Relaxed surfaces of Ba2FeNbO6 (Fm-3m)

Miller indices refer to the conventional cell with roughly a = 8.1 Å. A slab's termination, or an adsorbate's site, needn't be the most stable one. Unless it was free, the lattice is the bulk crystal's, which may come from another functional.

A (110) slab (16 Ba, 8 Fe, 8 Nb and 48 O atoms), relaxed in r2SCAN:
80
Lattice="9.938 0 0 -3.3128 9.3699 0 0 0 27.2374" pbc="T T F"
O 0.815 1.154 8.003
O 2.497 3.531 8.003
O 4.128 5.839 8.003
O 5.81 8.216 8.003
Nb 1.656 2.342 9.06
Nb 4.969 7.027 9.06
O 3.422 1.094 9.217
Ba 8.393 1.093 9.238
O -0.11 3.591 9.217
Ba 4.857 3.592 9.238
Ba 1.768 5.777 9.238
O 6.735 5.779 9.217
Ba -1.768 8.277 9.238
O 3.203 8.276 9.217
Fe 4.969 0 9.598
Fe -1.656 4.685 9.598
O 5.842 1.233 10.683
O 7.409 3.452 10.683
O -0.784 5.918 10.683
O 0.784 8.137 10.683
O 0.835 1.181 10.762
O 2.477 3.504 10.762
O 4.148 5.865 10.762
O 5.79 8.189 10.762
Fe 0 0 12.067
Fe 3.313 4.685 12.067
Ba 3.26 1.208 12.157
O 8.253 1.191 12.164
Nb 6.625 2.342 12.238
Ba 0.052 3.477 12.157
O 4.997 3.494 12.164
O 1.628 5.876 12.164
Ba 6.573 5.893 12.157
Nb 0 7.027 12.238
O -1.628 8.179 12.164
Ba 3.365 8.162 12.157
O 5.804 1.181 13.539
O 7.446 3.504 13.539
O -0.821 5.866 13.539
O 0.821 8.188 13.539
O 0.835 1.181 13.699
O 2.477 3.504 13.699
O 4.148 5.866 13.699
O 5.79 8.188 13.699
Nb 1.656 2.343 15
Nb 4.969 7.027 15
O 3.284 1.191 15.073
Ba 8.229 1.208 15.08
O 0.028 3.494 15.073
Ba 5.021 3.477 15.08
Ba 1.604 5.893 15.08
O 6.597 5.876 15.073
Ba -1.604 8.162 15.08
O 3.341 8.179 15.073
Fe 4.969 0 15.17
Fe -1.656 4.685 15.17
O 5.804 1.181 16.475
O 7.446 3.504 16.475
O -0.821 5.865 16.475
O 0.821 8.189 16.475
O 0.873 1.233 16.555
O 2.44 3.452 16.555
O 4.185 5.918 16.555
O 5.753 8.137 16.555
Fe 0 0 17.639
Fe 3.313 4.685 17.639
Ba 3.424 1.093 18
O 8.391 1.094 18.02
Ba -0.112 3.592 18
O 4.859 3.591 18.02
O 1.766 5.779 18.02
Ba 6.737 5.777 18
O -1.766 8.276 18.02
Ba 3.201 8.277 18
Nb 6.625 2.342 18.178
Nb 0 7.027 18.178
O 5.784 1.154 19.235
O 7.466 3.531 19.235
O -0.841 5.839 19.235
O 0.841 8.216 19.235

A (110) slab (16 Ba, 8 Fe, 8 Nb and 48 O atoms, net moment 0.9 μB), relaxed in r2SCAN with the first 40 atoms held:
80
Lattice="9.938 0 0 -3.3128 9.3699 0 0 0 25.8604" pbc="T T F"
O 0.839 1.187 10.807
O 5.808 1.187 10.769
O 2.473 3.498 10.807
O 7.442 3.498 10.769
O -0.817 5.872 10.769
O 4.152 5.872 10.807
O 0.817 8.183 10.769
O 5.786 8.183 10.807
Fe 4.969 0 12.223
O 3.29 1.187 12.223
Ba 8.282 1.171 12.223
Nb 1.656 2.342 12.223
O 0.022 3.498 12.223
Ba 4.969 3.514 12.223
Fe -1.656 4.685 12.223
Ba 1.656 5.856 12.223
O 6.603 5.872 12.223
Nb 4.969 7.027 12.223
Ba -1.657 8.199 12.223
O 3.335 8.183 12.223
O 0.839 1.187 13.638
O 2.473 3.498 13.638
O 4.152 5.872 13.638
O 5.786 8.183 13.638
O 5.808 1.187 13.676
O 7.442 3.498 13.676
O -0.817 5.872 13.676
O 0.817 8.183 13.676
Fe 0 0 15.091
Ba 3.313 1.171 15.091
O 8.26 1.187 15.091
Nb 6.625 2.342 15.091
Ba 0 3.514 15.091
O 4.991 3.498 15.091
Fe 3.313 4.685 15.091
O 1.634 5.872 15.091
Ba 6.625 5.856 15.091
Nb 0 7.027 15.091
O -1.634 8.183 15.091
Ba 3.312 8.199 15.091
O 5.802 1.177 8.075
O 7.446 3.503 8.056
O -0.821 5.867 8.056
O 0.823 8.193 8.075
O 0.687 0.967 8.196
O 2.629 3.715 8.196
O 3.996 5.655 8.196
O 5.938 8.403 8.196
Ba 3.362 1.138 9.068
Ba -0.048 3.548 9.056
Ba 6.673 5.822 9.056
Ba 3.263 8.232 9.068
Nb 6.63 2.348 9.18
Nb -0.005 7.021 9.18
Fe 0 0 9.423
Fe 3.313 4.685 9.423
O 8.365 1.117 9.568
O 4.889 3.574 9.568
O 1.736 5.796 9.568
O -1.74 8.253 9.568
O 7.459 3.417 16.642
O -0.834 5.953 16.642
O 5.863 1.282 16.688
O 0.762 8.088 16.688
O 0.795 1.05 16.91
O 2.563 3.594 16.883
O 4.063 5.776 16.883
O 5.83 8.319 16.91
Fe 4.969 0 17.823
Ba 8.24 1.259 17.891
Nb 1.688 2.338 17.944
Ba 5.079 3.507 17.913
Fe -1.656 4.685 17.923
Ba 1.546 5.863 17.913
Nb 4.937 7.032 17.944
Ba -1.615 8.111 17.891
O 3.312 1.174 18.188
O 0.091 3.416 18.24
O 6.535 5.954 18.24
O 3.313 8.195 18.188

A (110) slab (16 Ba, 8 Fe, 8 Nb and 48 O atoms, net moment 2.3 μB), relaxed in r2SCAN with the first 40 atoms held:
80
Lattice="9.938 0 0 -3.3128 9.3699 0 0 0 25.8604" pbc="T T F"
O 0.839 1.187 10.807
O 5.808 1.187 10.769
O 2.473 3.498 10.807
O 7.442 3.498 10.769
O -0.817 5.872 10.769
O 4.152 5.872 10.807
O 0.817 8.183 10.769
O 5.786 8.183 10.807
Fe 4.969 0 12.223
O 3.29 1.187 12.223
Ba 8.282 1.171 12.223
Nb 1.656 2.342 12.223
O 0.022 3.498 12.223
Ba 4.969 3.514 12.223
Fe -1.656 4.685 12.223
Ba 1.656 5.856 12.223
O 6.603 5.872 12.223
Nb 4.969 7.027 12.223
Ba -1.657 8.199 12.223
O 3.335 8.183 12.223
O 0.839 1.187 13.638
O 2.473 3.498 13.638
O 4.152 5.872 13.638
O 5.786 8.183 13.638
O 5.808 1.187 13.676
O 7.442 3.498 13.676
O -0.817 5.872 13.676
O 0.817 8.183 13.676
Fe 0 0 15.091
Ba 3.313 1.171 15.091
O 8.26 1.187 15.091
Nb 6.625 2.342 15.091
Ba 0 3.514 15.091
O 4.991 3.498 15.091
Fe 3.313 4.685 15.091
O 1.634 5.872 15.091
Ba 6.625 5.856 15.091
Nb 0 7.027 15.091
O -1.634 8.183 15.091
Ba 3.312 8.199 15.091
O 7.452 3.495 8.035
O -0.827 5.875 8.035
O 5.803 1.162 8.114
O 0.822 8.208 8.114
O 0.677 0.949 8.165
O 2.576 3.639 8.211
O 4.05 5.731 8.211
O 5.948 8.421 8.165
Ba 3.288 1.131 9.033
Ba -0.038 3.474 9.02
Ba 6.664 5.896 9.02
Ba 3.337 8.239 9.033
Nb 6.531 2.451 9.179
Nb 0.094 6.919 9.179
Fe 3.313 4.685 9.28
Fe 0 0 9.426
O 4.91 3.57 9.492
O 1.715 5.8 9.492
O 8.407 1.095 9.588
O -1.782 8.275 9.588
O 5.862 1.268 16.687
O 7.386 3.424 16.691
O -0.761 5.946 16.691
O 0.763 8.102 16.687
O 0.759 1.064 16.921
O 2.545 3.601 16.868
O 4.08 5.769 16.868
O 5.866 8.306 16.921
Fe 4.969 0 17.838
Fe -1.656 4.685 17.835
Ba 8.21 1.208 17.891
Nb 1.656 2.357 17.946
Ba 5.02 3.463 17.893
Ba 1.605 5.906 17.893
Nb 4.969 7.013 17.946
Ba -1.585 8.162 17.891
O 3.264 1.208 18.198
O 0.054 3.472 18.213
O 6.572 5.897 18.213
O 3.362 8.162 18.198

A (100) slab (12 Ba, 6 Fe, 6 Nb and 36 O atoms), relaxed in r2SCAN with the first 20 atoms held:
60
Lattice="5.7379 0 0 0 11.4755 0 0 0 25.9702" pbc="T T F"
O 0 0 12.011
Ba 2.869 0 11.984
Ba 0 2.869 11.984
O 2.869 2.869 11.957
O 0 5.738 12.011
Ba 2.869 5.738 11.984
Ba 0 8.607 11.984
O 2.869 8.607 11.957
Nb 0 0 14.013
O 1.415 1.415 14.013
O 4.323 1.415 14.013
Fe 2.869 2.869 14.013
O 1.415 4.323 14.013
O 4.323 4.323 14.013
Nb 0 5.738 14.013
O 1.415 7.153 14.013
O 4.323 7.153 14.013
Fe 2.869 8.607 14.013
O 1.415 10.06 14.013
O 4.323 10.06 14.013
O 0 0.001 7.919
O 0 5.739 7.919
Ba 2.869 0 8.027
Ba 0 2.868 8.027
O 2.869 2.869 7.95
Ba 2.869 5.738 8.027
Ba 0 8.606 8.027
O 2.869 8.607 7.95
Fe 0 5.736 9.843
Fe 0 11.474 9.843
O 1.458 1.458 9.917
O 4.28 1.458 9.917
Nb 2.869 2.869 9.933
O 1.458 4.28 9.916
O 4.28 4.28 9.916
O 1.458 7.196 9.917
O 4.28 7.196 9.917
Nb 2.869 8.606 9.933
O 1.458 10.018 9.916
O 4.28 10.018 9.916
O 0 5.729 16.029
O 0 11.467 16.029
Ba 2.869 0.006 16.143
Ba 0 2.888 16.14
O 2.869 2.854 16.078
Ba 2.869 5.744 16.143
Ba 0 8.626 16.14
O 2.869 8.592 16.078
Fe 0 0.115 17.973
Nb 2.869 2.904 17.973
Fe 0 5.853 17.973
Nb 2.869 8.642 17.973
O 1.455 1.406 18.063
O 4.283 1.406 18.063
O 1.477 4.211 18.079
O 4.261 4.211 18.079
O 1.455 7.144 18.063
O 4.283 7.144 18.063
O 1.477 9.948 18.079
O 4.261 9.948 18.079

A (111) slab (16 Ba, 8 Fe, 8 Nb and 48 O atoms), relaxed in r2SCAN:
80
Lattice="5.7379 0 0 0 9.9383 0 0 0 34.5393" pbc="T T F"
Fe 0 0.02 8.349
O 1.467 9.134 8.917
O 4.271 9.134 8.917
O 0 1.694 8.963
Ba 0 6.484 9.014
Ba 2.869 1.849 9.148
O 2.869 6.764 9.062
O 1.386 4.108 9.191
O 4.352 4.108 9.191
Nb 0 3.417 10.2
Nb 2.869 8.192 10.196
O 2.869 0.025 11.316
Ba 2.869 4.96 11.347
O 1.426 7.507 11.311
O 4.312 7.507 11.311
O 1.42 2.435 11.415
O 4.318 2.435 11.415
O 0 4.983 11.429
Ba 0 0.025 11.546
Fe 2.869 1.641 12.501
Fe 0 6.619 12.634
Ba 0 3.301 13.73
O 1.458 5.82 13.748
O 4.28 5.82 13.748
O 1.414 0.788 13.799
O 4.324 0.788 13.799
O 2.869 3.359 13.767
O 0 8.295 13.76
Ba 2.869 8.293 13.751
Nb 2.869 4.954 14.91
Nb 0 0.012 14.957
O 0 1.628 16.09
Ba 2.869 1.659 16.078
O 1.451 4.167 16.059
O 4.287 4.167 16.059
Ba 0 6.623 16.107
O 2.869 6.612 16.084
O 1.414 9.102 16.103
O 4.324 9.102 16.103
Fe 2.869 8.262 17.25
Fe 0 3.333 17.289
O 2.869 0.028 18.45
O 1.455 2.493 18.436
O 4.283 2.493 18.436
Ba 2.869 4.972 18.433
O 0 4.983 18.456
O 1.418 7.427 18.481
O 4.32 7.427 18.481
Ba 0 9.935 18.461
Nb 2.869 1.645 19.583
Nb 0 6.641 19.629
O 1.455 0.869 20.74
O 4.283 0.869 20.74
Ba 0 3.302 20.788
O 2.869 3.3 20.78
O 1.411 5.775 20.792
O 4.327 5.775 20.792
O 0 8.236 20.772
Ba 2.869 8.294 20.81
Fe 2.869 4.976 21.906
Fe 0 0.015 22.038
Ba 2.869 1.631 22.993
O 2.869 6.612 23.111
O 1.449 9.16 23.124
O 4.289 9.16 23.124
O 0 1.631 23.223
O 1.443 4.088 23.229
O 4.295 4.088 23.229
Ba 0 6.635 23.193
Nb 0 3.402 24.343
Nb 2.869 8.178 24.339
O 1.483 7.487 25.348
O 4.254 7.487 25.348
Ba 0 9.746 25.391
O 0 4.831 25.478
Ba 2.869 5.111 25.525
O 1.402 2.461 25.622
O 4.336 2.461 25.622
O 2.869 9.9 25.576
Fe 2.869 1.636 26.19

A (221) slab (32 Ba, 16 Fe, 16 Nb and 96 O atoms), relaxed in r2SCAN:
160
Lattice="11.4755 0 0 0.0004 17.2134 0 0 0 27.9718" pbc="T T F"
O 1.444 4.328 8.028
O 10.008 4.354 8.049
O 4.252 4.558 7.962
O 7.238 4.563 7.989
Fe 11.458 0.255 8.301
Ba 3.047 2.192 8.408
Ba 8.447 2.234 8.414
O 11.417 2.017 8.518
O 5.757 2.282 8.59
Nb 5.735 4.134 8.925
O 1.457 16.78 9.05
Nb 11.472 4.11 9.081
O 10.082 16.642 9.091
O 7.253 16.647 9.217
O 4.279 16.807 9.223
Fe 8.654 12.54 9.704
O 8.686 14.31 9.72
Ba 2.88 5.748 9.819
Ba 5.62 14.413 9.827
Ba 8.591 5.755 9.851
O 11.457 6.015 9.896
O 5.759 6.097 9.914
O 2.845 14.508 9.945
Ba 0.178 14.309 9.979
Nb 2.973 16.314 10.388
Nb 8.537 16.32 10.446
O 7.192 11.879 10.483
O 1.384 3.475 10.64
O 7.223 3.538 10.614
O 4.272 3.554 10.58
O 4.395 11.903 10.638
O 10.049 11.859 10.586
O 10.064 3.454 10.661
O 1.336 11.885 10.746
Ba 5.739 1.112 10.966
Fe 5.764 7.616 10.966
Fe 11.453 7.596 10.991
O 8.657 0.918 11.117
O 2.821 1.035 11.16
O 5.806 9.505 11.157
O 11.428 9.468 11.225
Ba 0.018 1.111 11.3
Ba 2.853 9.688 11.347
Ba 8.621 9.589 11.523
Fe 2.876 2.949 11.75
Fe 8.605 3.02 11.822
Nb 5.672 11.443 11.848
O 7.25 15.707 11.812
O 4.324 15.828 11.842
O 1.523 7.241 11.94
O 10.063 15.708 11.859
O 1.393 15.821 11.876
O 7.243 7.218 12.043
O 9.976 7.197 12.045
O 4.222 7.275 11.952
Nb 0.078 11.454 12.01
O 5.799 13.331 12.517
Ba 2.894 13.435 12.501
Ba 5.738 4.772 12.556
O 11.436 13.307 12.643
O 8.609 4.841 12.744
Ba 11.474 4.76 12.652
O 2.87 4.863 12.661
Ba 8.615 13.437 12.809
O 4.373 10.947 13.22
Fe 5.737 15.316 13.243
Fe 0.012 15.396 13.153
O 4.327 2.382 13.257
O 7.181 2.366 13.257
O 1.396 10.923 13.324
O 7.201 10.963 13.304
O 10.048 2.348 13.356
O 1.413 2.359 13.365
Nb 2.88 6.669 13.387
O 10.019 10.951 13.366
Nb 8.594 6.659 13.52
Ba 2.882 17.21 13.766
Ba 8.608 17.178 13.817
O 5.763 0.03 13.889
O 11.458 0.004 13.966
O 2.888 8.601 14.012
O 8.583 8.576 14.089
Ba 5.738 8.641 14.16
Ba 11.465 8.609 14.212
Nb 5.752 1.946 14.458
Nb 11.467 1.937 14.591
O 1.458 6.246 14.613
O 4.299 6.258 14.622
O 4.328 14.868 14.612
O 7.166 6.24 14.721
O 10.019 6.223 14.72
Fe 8.609 10.503 14.735
O 1.475 14.897 14.654
O 7.145 14.856 14.673
Fe 2.86 10.423 14.825
O 9.975 14.872 14.758
O 5.737 3.764 15.233
Ba 5.732 12.382 15.168
O 0 3.742 15.317
Ba 2.872 3.845 15.326
O 2.91 12.512 15.335
Ba 8.609 3.833 15.421
Ba 11.453 12.384 15.476
O 8.548 12.487 15.462
O 4.371 1.409 15.932
O 7.103 1.388 15.934
O 10.124 1.331 16.026
O 1.348 1.365 16.038
Nb 2.793 14.365 15.968
O 1.478 9.998 16.102
O 10.023 9.992 16.135
O 4.284 10.112 16.119
Nb 8.675 14.376 16.129
Fe 5.741 5.586 16.156
Fe 11.47 5.657 16.228
O 7.098 10.111 16.166
Ba 5.726 16.23 16.455
Ba 0.018 16.131 16.631
Ba 2.853 7.494 16.678
O 0.049 7.57 16.818
O 8.541 16.314 16.82
O 2.919 16.351 16.754
O 5.689 7.688 16.86
Fe 2.894 1.009 16.987
Fe 8.583 0.989 17.012
Ba 8.607 7.494 17.011
O 1.535 13.935 17.232
O 1.487 5.13 17.338
O 4.281 5.152 17.316
O 9.951 13.916 17.341
O 7.123 5.068 17.364
O 10.074 5.051 17.398
O 4.297 13.959 17.392
Nb 5.81 9.499 17.532
O 7.155 13.942 17.494
Nb 11.374 9.506 17.59
O 0.028 11.311 18.033
Ba 2.694 11.51 17.999
O 8.588 2.509 18.064
O 2.889 2.59 18.083
Ba 5.756 2.85 18.127
Ba 8.727 11.406 18.15
Ba 11.467 2.858 18.159
O 5.663 11.509 18.258
Fe 5.693 13.279 18.274
O 10.067 9.013 18.753
O 7.092 9.169 18.762
Nb 2.876 4.495 18.896
O 1.413 9.038 18.929
O 4.264 9.178 18.886
Nb 8.612 4.472 19.052
O 8.59 6.324 19.388
O 2.932 6.589 19.459
Ba 5.9 6.372 19.563
Ba 11.3 6.414 19.57
Fe 2.888 8.35 19.676
O 4.339 4.25 19.928
O 7.109 4.042 19.988
O 10.095 4.048 20.016
O 1.428 4.281 19.951

A (100) slab (24 Ba, 12 Fe, 12 Nb and 72 O atoms), relaxed in r2SCAN:
120
Lattice="5.7379 0 0 0 22.951 0 0 0 28.026" pbc="T T F"
O 0 0.236 7.893
O 0 5.804 7.935
O 2.869 8.449 7.893
Ba 2.869 0.033 8.024
O 2.869 2.829 7.981
Ba 0 8.479 7.985
Ba 0 2.862 8.053
Ba 2.869 5.713 8.069
Nb 2.869 8.754 9.746
Fe 0 22.761 9.683
O 1.386 10.055 9.813
O 4.352 10.055 9.813
O 1.535 21.414 9.767
O 4.203 21.414 9.767
Nb 2.869 2.826 9.95
O 1.454 4.28 9.94
O 4.284 4.28 9.94
Fe 0 5.758 9.857
O 1.465 7.242 9.929
O 4.273 7.242 9.929
O 1.465 15.735 9.947
O 4.273 15.735 9.947
O 1.474 1.433 9.975
O 4.263 1.433 9.975
O 1.463 12.945 9.951
O 4.275 12.945 9.951
O 1.448 18.609 9.963
O 4.29 18.609 9.963
Fe 0 11.625 10.066
Nb 2.869 14.387 10.073
Fe 0 17.188 10.093
Nb 2.869 19.942 10.083
Ba 2.869 5.764 11.93
Ba 0 8.561 11.903
O 2.869 8.727 11.91
Ba 2.869 11.458 11.896
O 2.869 14.361 11.947
O 2.869 20.058 11.924
Ba 0 2.846 11.971
O 2.869 2.883 11.991
O 0 5.767 12.024
O 0 11.499 11.99
Ba 0 14.358 11.963
O 0 17.161 12.01
Ba 2.869 17.199 12.003
Ba 0 20.122 11.961
O 0 22.822 12.042
Ba 2.869 22.945 11.978
Fe 2.869 8.565 13.82
Nb 0 0.002 14.016
O 1.411 1.389 13.994
O 4.327 1.389 13.994
Fe 2.869 2.869 14.013
O 1.411 4.348 14.032
O 4.327 4.348 14.032
Nb 0 5.735 14.01
O 1.435 7.213 13.978
O 4.303 7.213 13.978
O 1.405 10.105 14.024
O 4.333 10.105 14.024
Nb 0 11.454 13.99
O 1.424 12.913 13.998
O 4.314 12.913 13.998
Fe 2.869 14.344 14.013
O 1.424 15.776 14.028
O 4.314 15.776 14.028
Nb 0 17.235 14.036
O 1.405 18.584 14.002
O 4.333 18.584 14.002
O 1.435 21.476 14.048
O 4.303 21.476 14.048
Fe 2.869 20.124 14.206
O 2.869 2.854 16.035
Ba 2.869 5.743 16.048
O 0 5.867 15.984
O 0 11.527 16.016
Ba 2.869 11.49 16.023
O 0 17.19 16.036
O 0 22.922 16.002
Ba 0 2.892 16.055
Ba 0 8.566 16.065
O 2.869 8.631 16.102
Ba 0 14.331 16.063
O 2.869 14.328 16.079
Ba 2.869 17.231 16.13
O 2.869 19.962 16.116
Ba 0 20.128 16.123
Ba 2.869 22.925 16.096
Nb 2.869 8.747 17.943
Fe 0 11.501 17.933
Nb 2.869 14.301 17.953
Fe 0 17.064 17.96
O 1.454 1.458 18.086
O 4.284 1.458 18.086
Nb 2.869 2.912 18.076
O 1.474 4.305 18.051
O 4.263 4.305 18.051
O 1.448 10.08 18.063
O 4.29 10.08 18.063
O 1.465 12.954 18.079
O 4.273 12.954 18.079
O 1.463 15.743 18.075
O 4.275 15.743 18.075
O 1.465 21.447 18.097
O 4.273 21.447 18.097
O 1.386 18.634 18.213
O 4.352 18.634 18.213
Fe 0 22.931 18.169
Fe 0 5.928 18.343
O 1.535 7.275 18.259
O 4.203 7.275 18.259
Nb 2.869 19.935 18.28
Ba 2.869 0.025 19.957
Ba 0 2.876 19.973
O 2.869 2.909 20.045
Ba 2.869 5.705 20.002
Ba 0 20.209 20.041
O 0 5.502 20.133
O 2.869 20.24 20.133
O 0 22.885 20.091
